Relaxed structures from a DFT study of interstitial H at the perfect basal screw dislocation in AlN (P63mc)

They can include metastable forms and reference structures, such as a clean host or a free molecule. Learned potentials proposed many of the starting structures, and made any amorphous part.

The defect in the perfect supercell (Al288HN288, net moment 1 μB), relaxed in r2SCAN:
577
Lattice="16.144 -14.9349 0 16.144 14.9349 0 0 0 12.4276" pbc="T T T"
N 17.877 -12.954 0
Al 14.352 -12.458 0
N 14.351 -10.557 0
N 19.731 -10.566 0
Al 12.556 -9.973 0
Al 17.941 -9.976 0
N 12.554 -8.073 0
N 17.937 -8.069 0
N 23.325 -8.055 0
Al 8.973 -7.492 0
Al 14.346 -7.477 0
Al 19.731 -7.483 0
N 8.972 -5.591 0
N 14.347 -5.579 0
N 19.731 -5.581 0
N 25.117 -5.578 0
Al 7.177 -5.011 0
Al 12.553 -4.994 0
Al 17.937 -4.994 0
Al 23.321 -4.995 0
N 7.164 -3.106 0
N 12.552 -3.094 0
N 17.937 -3.093 0
N 23.322 -3.094 0
N 28.705 -3.097 0
Al 3.588 -2.986 0
Al 8.958 -2.508 0
Al 14.346 -2.507 0
Al 19.732 -2.507 0
Al 25.116 -2.507 0
H 3.589 -1.267 -0.001
N 8.955 -0.606 0
N 14.346 -0.607 0
N 19.731 -0.607 0
N 25.116 -0.607 0
N 30.499 -0.606 0
N 3.588 -0.056 0
Al 7.16 -0.009 0
Al 12.551 -0.019 0
Al 17.937 -0.021 0
Al 23.322 -0.02 0
Al 28.705 -0.017 0
Al 1.74 0.098 0
N 7.17 1.895 0
N 12.553 1.88 0
N 17.938 1.879 0
N 23.321 1.88 0
N 28.703 1.883 0
Al 3.587 2.433 0
Al 8.968 2.477 0
Al 14.347 2.465 0
Al 19.732 2.465 0
Al 25.117 2.465 0
N 8.973 4.377 0
N 14.346 4.363 0
N 19.731 4.367 0
N 25.118 4.363 0
Al 23.325 4.943 0
Al 7.185 4.985 0
Al 12.554 4.958 0
Al 17.937 4.952 0
N 23.328 6.837 0
N 12.555 6.858 0
N 17.937 6.858 0
Al 14.349 7.443 0
Al 19.732 7.439 0
Al 8.973 7.458 0
N 14.353 9.344 0
N 19.732 9.37 0
Al 17.879 9.847 0
Al 12.56 9.938 0
N 17.875 11.722 0
Al 14.356 12.426 0
N 0.907 -0.606 1.539
Al 17.049 12.42 1.542
N 15.242 -13.048 1.559
Al 17.023 -12.419 1.567
N 11.661 -10.564 1.554
N 17.032 -10.529 1.566
Al 15.24 -9.958 1.556
Al 20.627 -9.975 1.55
N 9.866 -8.079 1.555
N 15.241 -8.062 1.554
N 20.629 -8.069 1.554
Al 11.659 -7.485 1.554
Al 17.039 -7.48 1.552
Al 22.422 -7.48 1.555
N 6.303 -5.627 1.556
N 11.658 -5.585 1.554
N 17.039 -5.579 1.553
N 22.423 -5.579 1.554
Al 9.865 -4.998 1.554
Al 15.245 -4.993 1.554
Al 20.629 -4.993 1.553
Al 26.014 -4.992 1.554
N 4.515 -3.213 1.609
N 9.86 -3.097 1.552
N 15.244 -3.094 1.553
N 20.63 -3.093 1.553
N 26.014 -3.094 1.554
Al 6.263 -2.515 1.553
Al 11.654 -2.507 1.553
Al 17.039 -2.507 1.553
Al 22.424 -2.507 1.553
Al 27.809 -2.507 1.553
N 6.26 -0.606 1.554
N 11.653 -0.607 1.553
N 17.039 -0.607 1.553
N 22.424 -0.607 1.553
N 27.809 -0.607 1.553
Al 9.859 -0.017 1.552
Al 15.244 -0.021 1.553
Al 20.629 -0.021 1.553
Al 26.014 -0.02 1.554
Al 31.393 -0.015 1.555
Al 4.511 0.098 1.6
N 9.863 1.884 1.553
N 15.245 1.879 1.554
N 20.629 1.879 1.553
N 26.013 1.879 1.554
N 4.515 1.981 1.605
Al 6.298 2.516 1.563
Al 11.657 2.471 1.553
Al 17.039 2.465 1.553
Al 22.424 2.465 1.554
Al 27.806 2.471 1.554
N 6.294 4.406 1.554
N 11.659 4.371 1.554
N 17.039 4.365 1.552
N 22.423 4.365 1.555
Al 15.241 4.948 1.554
Al 9.867 4.965 1.554
Al 20.629 4.951 1.554
Al 26.012 4.956 1.554
N 15.239 6.845 1.554
N 9.867 6.865 1.554
N 20.629 6.857 1.554
Al 17.032 7.418 1.566
Al 22.438 7.418 1.555
Al 11.661 7.45 1.554
N 17.027 9.308 1.574
N 11.663 9.35 1.554
Al 20.658 9.847 1.604
Al 15.244 9.934 1.558
N 15.25 11.836 1.556
N 17.94 -13.04 3.103
Al 14.347 -12.459 3.11
N 14.348 -10.558 3.109
N 19.724 -10.528 3.119
Al 12.555 -9.972 3.108
Al 17.933 -9.949 3.114
N 12.555 -8.072 3.108
N 17.935 -8.054 3.11
N 23.323 -8.061 3.111
Al 8.971 -7.49 3.109
Al 14.347 -7.479 3.108
Al 19.733 -7.479 3.106
N 8.972 -5.59 3.109
N 14.347 -5.58 3.108
N 19.732 -5.578 3.107
N 25.116 -5.58 3.107
Al 7.18 -5.001 3.109
Al 12.553 -4.994 3.107
Al 17.937 -4.994 3.106
Al 23.321 -4.993 3.107
N 7.175 -3.099 3.106
N 12.552 -3.095 3.106
N 17.937 -3.094 3.107
N 23.322 -3.093 3.107
N 28.704 -3.096 3.108
Al 3.594 -2.515 3.095
Al 8.965 -2.508 3.106
Al 14.346 -2.507 3.106
Al 19.731 -2.507 3.106
Al 25.117 -2.507 3.107
N 3.597 -0.606 3.093
N 8.965 -0.607 3.106
N 14.346 -0.607 3.106
N 19.731 -0.607 3.106
N 25.117 -0.607 3.107
N 30.499 -0.607 3.107
Al 1.801 -0.009 3.097
Al 7.174 -0.015 3.107
Al 12.551 -0.019 3.106
Al 17.937 -0.021 3.107
Al 23.322 -0.021 3.107
Al 28.705 -0.018 3.107
N 7.182 1.887 3.11
N 12.553 1.88 3.107
N 17.937 1.879 3.107
N 23.322 1.878 3.107
N 28.7 1.882 3.109
Al 3.585 2.517 3.128
Al 8.972 2.476 3.11
Al 14.347 2.466 3.108
Al 19.732 2.464 3.107
Al 25.116 2.466 3.107
N 8.972 4.376 3.109
N 14.348 4.365 3.109
N 19.733 4.364 3.107
N 25.116 4.365 3.107
Al 17.935 4.942 3.111
Al 23.323 4.948 3.111
Al 7.181 4.977 3.112
Al 12.555 4.958 3.108
N 17.934 6.836 3.114
N 23.324 6.844 3.113
N 12.555 6.858 3.108
Al 14.348 7.445 3.108
Al 19.725 7.417 3.121
Al 8.972 7.456 3.108
N 14.348 9.345 3.11
N 19.721 9.307 3.129
Al 12.557 9.939 3.108
Al 17.936 9.924 3.11
N 17.943 11.829 3.1
Al 14.354 12.427 3.107
N 15.249 -13.05 4.66
Al 17.041 -12.456 4.661
N 11.66 -10.564 4.661
N 17.039 -10.556 4.663
Al 15.245 -9.968 4.661
Al 20.63 -9.955 4.665
N 9.867 -8.078 4.662
N 15.246 -8.068 4.661
N 20.631 -8.058 4.663
Al 11.659 -7.484 4.661
Al 17.038 -7.474 4.662
Al 22.425 -7.474 4.662
N 6.277 -5.593 4.659
N 11.658 -5.585 4.661
N 17.038 -5.576 4.662
N 22.424 -5.576 4.661
Al 9.865 -4.997 4.661
Al 15.244 -4.991 4.661
Al 20.629 -4.991 4.66
Al 26.012 -4.994 4.661
N 4.481 -3.1 4.661
N 9.863 -3.097 4.66
N 15.244 -3.093 4.66
N 20.63 -3.092 4.66
N 26.014 -3.094 4.661
Al 6.275 -2.509 4.659
Al 11.656 -2.507 4.66
Al 17.039 -2.507 4.659
Al 22.424 -2.507 4.66
Al 27.808 -2.507 4.661
N 0.905 -0.606 4.653
N 6.276 -0.606 4.66
N 11.656 -0.607 4.66
N 17.038 -0.607 4.66
N 22.424 -0.607 4.66
N 27.808 -0.607 4.661
Al 4.482 -0.014 4.661
Al 9.862 -0.017 4.66
Al 15.244 -0.021 4.66
Al 20.629 -0.022 4.66
Al 26.014 -0.019 4.661
Al 31.397 -0.016 4.659
N 4.482 1.888 4.666
N 9.866 1.883 4.662
N 15.245 1.877 4.66
N 20.629 1.877 4.66
N 26.012 1.88 4.661
Al 6.277 2.478 4.66
Al 11.659 2.471 4.661
Al 17.038 2.462 4.662
Al 22.424 2.462 4.661
Al 27.805 2.471 4.661
N 6.278 4.38 4.66
N 11.659 4.371 4.661
N 17.038 4.36 4.663
N 22.424 4.36 4.662
Al 20.631 4.945 4.664
Al 9.867 4.964 4.662
Al 15.245 4.954 4.661
Al 26.011 4.957 4.661
N 20.633 6.842 4.666
N 9.867 6.864 4.661
N 15.246 6.854 4.661
Al 17.039 7.441 4.663
Al 22.423 7.44 4.661
Al 11.661 7.45 4.661
N 17.039 9.341 4.663
N 11.661 9.35 4.661
Al 15.248 9.936 4.661
Al 20.626 9.933 4.665
N 15.252 11.837 4.66
Al 17.047 12.426 4.656
N 17.937 -13.048 6.214
Al 14.352 -12.461 6.214
N 14.349 -10.561 6.214
N 19.732 -10.553 6.214
Al 12.556 -9.973 6.214
Al 17.937 -9.965 6.214
N 12.556 -8.073 6.214
N 17.937 -8.064 6.214
N 23.321 -8.068 6.214
Al 8.969 -7.488 6.214
Al 14.348 -7.481 6.214
Al 19.731 -7.473 6.214
N 8.967 -5.588 6.214
N 14.348 -5.581 6.214
N 19.73 -5.575 6.214
N 25.115 -5.581 6.214
Al 7.173 -5 6.214
Al 12.555 -4.995 6.214
Al 17.936 -4.989 6.214
Al 23.322 -4.99 6.214
N 7.171 -3.099 6.214
N 12.553 -3.095 6.214
N 17.937 -3.09 6.214
N 23.322 -3.092 6.214
N 28.706 -3.096 6.214
Al 3.587 -2.508 6.214
Al 8.965 -2.507 6.214
Al 14.347 -2.506 6.214
Al 19.732 -2.507 6.214
Al 25.117 -2.506 6.214
N 3.587 -0.608 6.214
N 8.965 -0.607 6.214
N 14.347 -0.608 6.214
N 19.732 -0.608 6.214
N 25.117 -0.608 6.214
N 30.502 -0.607 6.214
Al 1.795 -0.015 6.214
Al 7.172 -0.015 6.214
Al 12.553 -0.019 6.214
Al 17.936 -0.023 6.214
Al 23.322 -0.022 6.214
Al 28.706 -0.018 6.214
N 7.173 1.886 6.214
N 12.555 1.88 6.214
N 17.937 1.875 6.214
N 23.322 1.876 6.214
N 28.703 1.882 6.214
Al 3.587 2.48 6.214
Al 8.968 2.474 6.214
Al 14.348 2.467 6.214
Al 19.73 2.461 6.214
Al 25.115 2.467 6.214
N 8.969 4.374 6.214
N 14.348 4.367 6.214
N 19.73 4.359 6.214
N 25.114 4.367 6.214
Al 7.176 4.966 6.214
Al 12.556 4.959 6.214
Al 17.937 4.95 6.214
Al 23.321 4.954 6.214
N 12.557 6.859 6.214
N 17.938 6.85 6.214
N 23.321 6.854 6.214
Al 14.35 7.447 6.214
Al 19.732 7.439 6.214
Al 8.971 7.454 6.214
N 14.351 9.347 6.214
N 19.731 9.34 6.214
Al 12.559 9.939 6.214
Al 17.937 9.934 6.214
N 17.938 11.835 6.214
Al 14.357 12.428 6.214
N 15.249 -13.05 7.767
Al 17.041 -12.456 7.767
N 11.66 -10.564 7.766
N 17.039 -10.555 7.764
Al 15.245 -9.968 7.766
Al 20.63 -9.955 7.763
N 9.867 -8.078 7.766
N 15.246 -8.068 7.767
N 20.631 -8.058 7.764
Al 11.659 -7.484 7.766
Al 17.038 -7.474 7.765
Al 22.425 -7.474 7.765
N 6.277 -5.593 7.768
N 11.658 -5.585 7.766
N 17.038 -5.576 7.766
N 22.424 -5.576 7.766
Al 9.865 -4.997 7.766
Al 15.244 -4.991 7.767
Al 20.629 -4.991 7.768
Al 26.012 -4.994 7.767
N 4.481 -3.1 7.766
N 9.863 -3.097 7.767
N 15.244 -3.093 7.767
N 20.63 -3.092 7.768
N 26.014 -3.094 7.767
Al 6.275 -2.509 7.768
Al 11.656 -2.507 7.767
Al 17.039 -2.507 7.768
Al 22.424 -2.507 7.768
Al 27.808 -2.507 7.767
N 0.905 -0.606 7.774
N 6.276 -0.606 7.768
N 11.656 -0.607 7.767
N 17.038 -0.607 7.768
N 22.424 -0.607 7.768
N 27.808 -0.607 7.767
Al 4.482 -0.014 7.766
Al 9.862 -0.017 7.767
Al 15.244 -0.021 7.767
Al 20.629 -0.022 7.768
Al 26.014 -0.019 7.767
Al 31.397 -0.016 7.768
N 4.482 1.888 7.762
N 9.866 1.883 7.766
N 15.245 1.877 7.767
N 20.629 1.877 7.768
N 26.012 1.88 7.766
Al 6.277 2.478 7.768
Al 11.659 2.471 7.766
Al 17.038 2.462 7.766
Al 22.424 2.462 7.766
Al 27.805 2.471 7.766
N 6.278 4.38 7.768
N 11.659 4.371 7.766
N 17.038 4.36 7.765
N 22.424 4.36 7.765
Al 20.631 4.945 7.764
Al 9.867 4.964 7.766
Al 15.245 4.954 7.766
Al 26.011 4.957 7.766
N 20.633 6.842 7.762
N 9.867 6.864 7.766
N 15.246 6.854 7.767
Al 17.039 7.441 7.764
Al 22.423 7.44 7.766
Al 11.661 7.45 7.767
N 17.039 9.341 7.764
N 11.661 9.35 7.766
Al 15.248 9.936 7.766
Al 20.626 9.933 7.763
N 15.252 11.837 7.768
Al 17.047 12.426 7.772
N 17.94 -13.04 9.324
Al 14.347 -12.459 9.318
N 14.348 -10.558 9.319
N 19.724 -10.528 9.308
Al 12.555 -9.972 9.319
Al 17.933 -9.949 9.313
N 12.555 -8.072 9.32
N 17.935 -8.054 9.317
N 23.323 -8.061 9.317
Al 8.971 -7.49 9.319
Al 14.347 -7.479 9.319
Al 19.733 -7.479 9.322
N 8.972 -5.59 9.319
N 14.347 -5.58 9.32
N 19.732 -5.578 9.321
N 25.116 -5.58 9.321
Al 7.18 -5.001 9.319
Al 12.553 -4.994 9.32
Al 17.937 -4.994 9.321
Al 23.321 -4.993 9.321
N 7.175 -3.099 9.322
N 12.552 -3.095 9.321
N 17.937 -3.094 9.321
N 23.322 -3.093 9.321
N 28.704 -3.096 9.32
Al 3.594 -2.515 9.332
Al 8.965 -2.508 9.321
Al 14.346 -2.507 9.321
Al 19.731 -2.507 9.321
Al 25.117 -2.507 9.32
N 3.597 -0.606 9.335
N 8.965 -0.607 9.321
N 14.346 -0.607 9.321
N 19.731 -0.607 9.321
N 25.117 -0.607 9.32
N 30.499 -0.607 9.32
Al 1.801 -0.009 9.331
Al 7.174 -0.015 9.321
Al 12.551 -0.019 9.321
Al 17.937 -0.021 9.321
Al 23.322 -0.021 9.321
Al 28.705 -0.018 9.32
N 7.182 1.887 9.318
N 12.553 1.88 9.321
N 17.937 1.879 9.321
N 23.322 1.878 9.321
N 28.7 1.882 9.319
Al 3.585 2.517 9.3
Al 8.972 2.476 9.318
Al 14.347 2.466 9.32
Al 19.732 2.464 9.321
Al 25.116 2.466 9.32
N 8.972 4.376 9.319
N 14.348 4.365 9.319
N 19.733 4.364 9.321
N 25.116 4.365 9.32
Al 17.935 4.942 9.317
Al 23.323 4.948 9.317
Al 7.181 4.977 9.316
Al 12.555 4.958 9.32
N 17.933 6.836 9.314
N 23.324 6.844 9.314
N 12.555 6.858 9.32
Al 14.348 7.445 9.319
Al 19.725 7.417 9.307
Al 8.972 7.456 9.32
N 14.348 9.345 9.318
N 19.721 9.307 9.298
Al 12.557 9.939 9.319
Al 17.936 9.924 9.318
N 17.943 11.829 9.327
Al 14.354 12.427 9.32
N 4.515 -3.213 10.819
Al 4.511 0.098 10.827
N 4.515 1.981 10.822
Al 20.658 9.847 10.823
N 15.242 -13.048 10.868
Al 17.023 -12.419 10.861
N 11.661 -10.564 10.874
N 17.032 -10.529 10.861
Al 15.24 -9.958 10.872
Al 20.627 -9.975 10.877
N 9.866 -8.079 10.873
N 15.241 -8.062 10.874
N 20.629 -8.069 10.874
Al 11.659 -7.485 10.873
Al 17.039 -7.48 10.876
Al 22.422 -7.48 10.873
N 6.303 -5.627 10.871
N 11.658 -5.585 10.874
N 17.039 -5.579 10.875
N 22.423 -5.579 10.873
Al 9.865 -4.998 10.874
Al 15.245 -4.993 10.874
Al 20.629 -4.993 10.875
Al 26.014 -4.992 10.874
N 9.86 -3.097 10.876
N 15.244 -3.094 10.874
N 20.63 -3.093 10.874
N 26.014 -3.094 10.874
Al 6.263 -2.515 10.874
Al 11.654 -2.507 10.875
Al 17.039 -2.507 10.874
Al 22.424 -2.507 10.874
Al 27.809 -2.507 10.874
N 0.907 -0.606 10.889
N 6.26 -0.606 10.873
N 11.653 -0.607 10.875
N 17.039 -0.607 10.874
N 22.424 -0.607 10.874
N 27.809 -0.607 10.874
Al 9.859 -0.017 10.876
Al 15.244 -0.021 10.874
Al 20.629 -0.021 10.874
Al 26.014 -0.02 10.874
Al 31.393 -0.015 10.872
N 9.863 1.884 10.874
N 15.245 1.879 10.874
N 20.629 1.879 10.875
N 26.013 1.879 10.874
Al 6.298 2.516 10.865
Al 11.657 2.471 10.874
Al 17.039 2.465 10.875
Al 22.424 2.465 10.873
Al 27.806 2.471 10.874
N 6.294 4.406 10.873
N 11.659 4.371 10.873
N 17.039 4.365 10.875
N 22.423 4.365 10.873
Al 15.241 4.948 10.874
Al 9.867 4.965 10.873
Al 20.629 4.951 10.874
Al 26.012 4.956 10.874
N 15.239 6.845 10.873
N 9.867 6.865 10.874
N 20.629 6.857 10.874
Al 17.032 7.418 10.861
Al 22.438 7.418 10.873
Al 11.661 7.45 10.874
N 17.027 9.308 10.853
N 11.663 9.35 10.874
Al 15.244 9.934 10.87
N 15.25 11.836 10.871
Al 17.049 12.42 10.885
